Relaxed crystal structures

PbV2O6 (Pnma), relaxed in r2SCAN:
{"group": "Pnma", "cell": {"a": 9.772, "b": 3.628, "c": 12.876}, "sites": [["Pb", "4c", 0.1319, 0.25, 0.1171], ["V", "4c", 0.0053, 0.25, 0.6318], ["V", "4c", 0.2395, 0.25, 0.4053], ["O", "4c", 0.0317, 0.25, 0.4041], ["O", "4c", 0.1726, 0.25, 0.6049], ["O", "4c", 0.2782, 0.25, 0.2842], ["O", "4c", 0.3113, 0.25, 0.928], ["O", "4c", 0.3904, 0.25, 0.4723], ["O", "4c", 0.4811, 0.25, 0.7419]]}

K2VO(O2)2F (Pnma), relaxed in r2SCAN:
{"group": "Pnma", "cell": {"a": 7.639, "b": 6.476, "c": 11.384}, "sites": [["K", "4c", 0.698, 0.25, 0.3636], ["K", "4c", 0.9115, 0.25, 0.7007], ["V", "4c", 0.2459, 0.25, 0.426], ["O", "4c", 0.0488, 0.25, 0.3755], ["F", "4c", 0.2144, 0.25, 0.5932], ["O", "8d", 0.3106, 0.9769, 0.4485], ["O", "8d", 0.3641, 0.0492, 0.3345]]}

NaBa2VO4(O2) (I4/mcm), relaxed in r2SCAN:
{"group": "I4/mcm", "cell": {"a": 7.519, "c": 11.432}, "sites": [["Na", "4a", 0, 0, 0.25], ["Ba", "8h", 0.6906, 0.1906, 0], ["V", "4b", 0, 0.5, 0.25], ["O", "16l", 0.1261, 0.6261, 0.1568], ["O", "8f", 0, 0, 0.0639]]}

Cs3V2O3(O2)F5 (P-1), relaxed in r2SCAN:
{"group": "P-1", "cell": {"a": 6.496, "b": 6.487, "c": 15.785, "alpha": 94.27, "beta": 88.23, "gamma": 117.95}, "sites": [["Cs", "2i", 0.022, 0.9969, 0.2617], ["Cs", "2i", 0.3371, 0.6486, 0.093], ["Cs", "2i", 0.3373, 0.6756, 0.413], ["V", "2i", 0.6959, 0.3498, 0.1574], ["V", "2i", 0.669, 0.3209, 0.3518], ["F", "2i", 0.5641, 0.0858, 0.2561], ["F", "2i", 0.9317, 0.4695, 0.2526], ["F", "2i", 0.5604, 0.4648, 0.2554], ["F", "2i", 0.8089, 0.6239, 0.3972], ["F", "2i", 0.3844, 0.2218, 0.1239], ["O", "2i", 0.8215, 0.2223, 0.3988], ["O", "2i", 0.4211, 0.2192, 0.4016], ["O", "2i", 0.805, 0.5903, 0.1112], ["O", "2i", 0.6898, 0.1367, 0.0715], ["O", "2i", 0.8894, 0.2227, 0.1236]]}

Cs3V2O5F4 (P1), relaxed in r2SCAN:
{"group": "P1", "cell": {"a": 6.431, "b": 6.399, "c": 16.063, "alpha": 92.04, "beta": 89.04, "gamma": 117.61}, "sites": [["Cs", "1a", 0.022, 0.997, 0.262], ["Cs", "1a", 0.3302, 0.6606, 0.0786], ["Cs", "1a", 0.3295, 0.6622, 0.416], ["Cs", "1a", 1.0203, 1.0186, 0.7469], ["Cs", "1a", 0.6832, 0.3492, 0.9115], ["Cs", "1a", 0.6795, 0.3164, 0.5789], ["V", "1a", 0.6963, 0.3623, 0.1601], ["V", "1a", 0.6643, 0.3118, 0.3502], ["V", "1a", 0.3467, 0.7035, 0.8425], ["V", "1a", 0.3446, 0.685, 0.6511], ["F", "1a", 0.563, 0.0856, 0.2566], ["F", "1a", 0.93, 0.4743, 0.2541], ["F", "1a", 0.5556, 0.467, 0.2549], ["F", "1a", 0.8018, 0.6131, 0.396], ["F", "1a", 0.3845, 0.2356, 0.125], ["F", "1a", 0.4732, 0.9522, 0.7479], ["F", "1a", 0.2054, 0.4246, 0.8999], ["F", "1a", 0.2032, 0.4011, 0.5919], ["O", "1a", 0.8174, 0.2076, 0.397], ["O", "1a", 0.4138, 0.2051, 0.3988], ["O", "1a", 0.8056, 0.6076, 0.1133], ["O", "1a", 0.6953, 0.1519, 0.0773], ["O", "1a", 0.8959, 0.2392, 0.1284], ["O", "1a", 0.1996, 0.5382, 0.7467], ["O", "1a", 0.6202, 0.7842, 0.8682], ["O", "1a", 0.2398, 0.8572, 0.8941], ["O", "1a", 0.619, 0.7627, 0.6263], ["O", "1a", 0.2411, 0.8352, 0.6009]]}

Cs3V2O5F4 (P1), relaxed in r2SCAN:
{"group": "P1", "cell": {"a": 6.521, "b": 6.449, "c": 16.026, "alpha": 91.96, "beta": 89.04, "gamma": 119.5}, "sites": [["Cs", "1a", 0.022, 0.997, 0.262], ["Cs", "1a", 0.3397, 0.6528, 0.0806], ["Cs", "1a", 0.337, 0.6557, 0.417], ["Cs", "1a", -0.0013, 0.0254, 0.7462], ["Cs", "1a", 0.6833, 0.3769, 0.9138], ["Cs", "1a", 0.6761, 0.3419, 0.5786], ["V", "1a", 0.6997, 0.361, 0.1595], ["V", "1a", 0.6645, 0.3054, 0.3497], ["V", "1a", 0.3286, 0.681, 0.8429], ["V", "1a", 0.3222, 0.661, 0.6511], ["F", "1a", 0.5564, 0.0795, 0.2552], ["F", "1a", 0.9323, 0.4722, 0.2541], ["F", "1a", 0.5621, 0.4646, 0.2544], ["F", "1a", 0.8101, 0.6083, 0.3967], ["F", "1a", 0.3881, 0.2336, 0.1234], ["F", "1a", 0.0691, 0.548, 0.7465], ["F", "1a", 0.6081, 0.8136, 0.9016], ["F", "1a", 0.6032, 0.7874, 0.5922], ["O", "1a", 0.8104, 0.198, 0.3961], ["O", "1a", 0.4127, 0.1965, 0.3982], ["O", "1a", 0.8183, 0.6107, 0.1135], ["O", "1a", 0.6943, 0.1544, 0.0751], ["O", "1a", 0.8909, 0.2353, 0.1281], ["O", "1a", 0.4852, 0.6838, 0.7467], ["O", "1a", 0.2464, 0.8781, 0.8678], ["O", "1a", 0.1777, 0.4319, 0.893], ["O", "1a", 0.2395, 0.8517, 0.6236], ["O", "1a", 0.176, 0.4041, 0.6007]]}

Cs3V2O5F4 (P-1), relaxed in r2SCAN:
{"group": "P-1", "cell": {"a": 12.812, "b": 6.517, "c": 16.044, "alpha": 91.53, "beta": 88.23, "gamma": 119.44}, "sites": [["Cs", "2i", 0.0169, 1.0185, 0.2546], ["Cs", "2i", 0.1708, 0.6445, 0.078], ["Cs", "2i", 0.174, 0.665, 0.4229], ["Cs", "2i", 0.5098, 0.9906, 0.2597], ["Cs", "2i", 0.6981, 0.7078, 0.0831], ["Cs", "2i", 0.6735, 0.6948, 0.4175], ["V", "2i", 0.3612, 0.3661, 0.1573], ["V", "2i", 0.3357, 0.3099, 0.3488], ["V", "2i", 0.8417, 0.3312, 0.1569], ["V", "2i", 0.8368, 0.3386, 0.3498], ["F", "2i", 0.2878, 0.0867, 0.2555], ["F", "2i", 0.4744, 0.484, 0.2533], ["F", "2i", 0.282, 0.4585, 0.2496], ["F", "2i", 0.4032, 0.6099, 0.3935], ["F", "2i", 0.2033, 0.2297, 0.1173], ["F", "2i", 0.7755, 0.083, 0.2546], ["F", "2i", 0.9154, 0.6064, 0.0958], ["F", "2i", 0.906, 0.6203, 0.409], ["O", "2i", 0.4113, 0.2115, 0.3974], ["O", "2i", 0.2056, 0.1956, 0.3963], ["O", "2i", 0.4164, 0.61, 0.1092], ["O", "2i", 0.3644, 0.1554, 0.079], ["O", "2i", 0.4675, 0.2606, 0.1281], ["O", "2i", 0.8706, 0.5058, 0.2532], ["O", "2i", 0.7096, 0.2023, 0.1145], ["O", "2i", 0.9233, 0.2137, 0.1234], ["O", "2i", 0.703, 0.2147, 0.3942], ["O", "2i", 0.9183, 0.2296, 0.3848]]}
